Relaxed point defects in CuCdVO4 (Cmcm)

Each is one defect in a periodic cell, named by the atoms that it adds and removes. Nearby atoms may have rearranged, and its site needn't be the most stable one. Unless it was free, the lattice is the bulk crystal's, which may come from another functional.

One O vacancy (Cd12Cu12O47V12), relaxed in r2SCANh:
83
Lattice="8.94 -4.5 0 0 9 6.4916 0 -9 6.4916" pbc="T T T"
O 4.645 -4.399 1.623
O 7.433 -4.373 1.623
V 6.035 -3.354 1.623
Cu 3.067 -1.834 1.623
O 1.651 0.128 1.623
O 0.06 -2.359 3.014
O 6.035 -2.401 3.029
O 3.073 2.078 3.017
Cd 0.053 -0.008 3.248
Cd 3.065 -4.58 3.264
Cd 6.019 -0.096 3.262
O 0.156 2.311 3.407
O 5.997 -6.737 3.478
O 3.063 -2.255 3.47
O 1.442 -4.717 4.844
Cu 0.125 -2.828 4.843
V 5.997 3.21 4.845
O 4.577 4.199 4.786
O 7.603 -9.29 4.875
Cu 3.099 -7.316 4.867
V 0.077 -5.796 4.887
V 5.997 -5.79 4.892
O 7.386 -4.735 4.876
Cu 6.046 -2.844 4.878
V 3.046 -1.294 4.867
O 1.635 -0.287 4.865
O 7.603 -0.29 4.863
O 4.42 -0.232 4.878
Cu 3.099 1.684 4.87
V 0.077 3.204 4.851
O 1.442 4.283 4.893
Cu 0.125 6.172 4.894
O 4.577 -4.801 4.951
O 0.079 2.236 6.249
O 6.061 -6.78 6.274
O 0.156 -6.689 6.33
O 3.062 -2.258 6.266
O 5.997 2.263 6.259
O 3.063 6.745 6.267
Cd 6.019 -9.096 6.476
Cd 0.053 -9.008 6.489
Cd 0.064 -0.081 6.485
Cd 6.031 -0.07 6.497
Cd 3.065 4.42 6.474
Cd 2.874 -4.566 6.624
O 6.035 -11.401 6.708
O 3.073 -6.922 6.721
O 0.177 -2.466 6.699
O 6.034 -2.394 6.722
O 3.04 2.097 6.719
O 0.06 6.641 6.723
O 4.457 -8.95 8.115
O 7.611 -8.872 8.115
V 3.077 -7.893 8.115
Cu 6.01 -6.307 8.115
Cu 0.742 -5.761 8.115
O 4.667 -4.416 8.115
O 7.446 -4.404 8.115
V 0.032 -3.368 8.115
V 6.04 -3.366 8.115
Cu 3.032 -1.895 8.115
O 1.65 0.088 8.115
O 4.428 0.089 8.115
O 7.625 0.121 8.115
V 3.04 1.13 8.115
Cu 0.084 2.691 8.115
Cu 5.991 2.666 8.115
O 1.471 4.635 8.115
V 0.074 5.668 8.115
O 0.177 -2.466 9.53
O 6.034 -2.394 9.507
O 3.04 2.097 9.51
Cd 2.874 -4.566 9.605
Cd 0.064 -0.081 9.744
Cd 6.031 -0.07 9.732
O 6.061 -6.78 9.955
O 3.062 -2.258 9.963
O 0.079 2.236 9.98
O 7.386 -4.735 11.353
Cu 6.046 -2.844 11.351
V 3.046 -1.294 11.362
O 1.635 -0.287 11.365
O 4.42 -0.232 11.351
